Relaxed crystal structures

HfTe3 (P21/m), relaxed in PBE:
{"group": "P2_1/m", "cell": {"a": 5.946, "b": 3.933, "c": 10.611, "beta": 96.83}, "sites": [["Hf", "2e", 0.2158, 0.25, 0.3386], ["Te", "2e", 0.0597, 0.25, 0.8189], ["Te", "2e", 0.5768, 0.25, 0.82], ["Te", "2e", 0.7392, 0.25, 0.4504]]}

YTe3 (P21/m), relaxed in PBE:
{"group": "P2_1/m", "cell": {"a": 6.128, "b": 3.962, "c": 11.595, "beta": 97.26}, "sites": [["Y", "2e", 0.2131, 0.25, 0.3535], ["Te", "2e", 0.0793, 0.25, 0.8075], ["Te", "2e", 0.6428, 0.25, 0.8431], ["Te", "2e", 0.7292, 0.25, 0.4405]]}

LiYTe2 (P21/m), relaxed in PBE:
{"group": "P2_1/m", "cell": {"a": 7.6, "b": 4.402, "c": 7.457, "beta": 82.59}, "sites": [["Y", "2e", 0.238, 0.25, 0.0046], ["Te", "2e", 0.5519, 0.25, 0.2387], ["Te", "2e", 0.9496, 0.25, 0.7581], ["Li", "2e", 0.644, 0.25, 0.5952]]}

CaYAsTe (P21/m), relaxed in PBE:
{"group": "P2_1/m", "cell": {"a": 7.54, "b": 4.288, "c": 7.477, "beta": 109.04}, "sites": [["Y", "2e", 0.7796, 0.25, 0.0093], ["Ca", "2e", 0.2234, 0.25, 0.4904], ["As", "2e", 0.0057, 0.25, 0.7637], ["Te", "2e", 0.4988, 0.25, 0.2442]]}

CaLaAsTe (P21/m), relaxed in PBE:
{"group": "P2_1/m", "cell": {"a": 7.824, "b": 4.454, "c": 7.613, "beta": 109.42}, "sites": [["La", "2e", 0.7727, 0.25, 0.0085], ["Ca", "2e", 0.2195, 0.25, 0.4902], ["As", "2e", 0.0039, 0.25, 0.7575], ["Te", "2e", 0.504, 0.25, 0.2604]]}

LaNdAsTe (P21/m), relaxed in PBE:
{"group": "P2_1/m", "cell": {"a": 7.814, "b": 4.389, "c": 7.605, "beta": 109.05}, "sites": [["La", "2e", 0.7743, 0.25, 0.0084], ["Nd", "2e", 0.2187, 0.25, 0.4907], ["As", "2e", 0.9991, 0.25, 0.7475], ["Te", "2e", 0.5023, 0.25, 0.2575]]}

La2AsTe (R-3m), relaxed in PBE:
{"group": "R-3m", "cell": {"a": 4.444, "c": 22.344}, "sites": [["La", "6c", 0, 0, 0.2587], ["As", "3a", 0, 0, 0], ["Te", "3b", 0, 0, 0.5]]}

LaYAsTe (P21/m), relaxed in PBE:
{"group": "P2_1/m", "cell": {"a": 7.663, "b": 4.32, "c": 7.49, "beta": 108.84}, "sites": [["La", "2e", 0.7723, 0.25, 0.0086], ["Y", "2e", 0.2143, 0.25, 0.4887], ["As", "2e", 0.9965, 0.25, 0.7398], ["Te", "2e", 0.5063, 0.25, 0.2703]]}

LaGdAsTe (P21/m), relaxed in PBE:
{"group": "P2_1/m", "cell": {"a": 7.703, "b": 4.352, "c": 7.546, "beta": 108.92}, "sites": [["La", "2e", 0.7732, 0.25, 0.0084], ["Gd", "2e", 0.2183, 0.25, 0.4899], ["As", "2e", 0.9971, 0.25, 0.7414], ["Te", "2e", 0.5048, 0.25, 0.265]]}

LaCeAsTe (P21/m), relaxed in PBE:
{"group": "P2_1/m", "cell": {"a": 7.785, "b": 4.406, "c": 7.639, "beta": 109.09}, "sites": [["La", "2e", 0.7753, 0.25, 0.0085], ["Ce", "2e", 0.2227, 0.25, 0.4912], ["As", "2e", 0.9984, 0.25, 0.7448], ["Te", "2e", 0.5021, 0.25, 0.2559]]}

LaSmAsTe (P21/m), relaxed in PBE:
{"group": "P2_1/m", "cell": {"a": 7.759, "b": 4.358, "c": 7.558, "beta": 109.04}, "sites": [["La", "2e", 0.7734, 0.25, 0.0082], ["Sm", "2e", 0.2169, 0.25, 0.4903], ["As", "2e", 0.998, 0.25, 0.7444], ["Te", "2e", 0.504, 0.25, 0.2627]]}

Zr2GeSi (P21/m), relaxed in PBE:
{"group": "P2_1/m", "cell": {"a": 7.085, "b": 3.86, "c": 5.371, "beta": 90.27}, "sites": [["Zr", "2e", 0.1688, 0.25, 0.1253], ["Zr", "2e", 0.6846, 0.25, 0.3684], ["Si", "2e", 0.0421, 0.25, 0.637], ["Ge", "2e", 0.5486, 0.25, 0.8454]]}
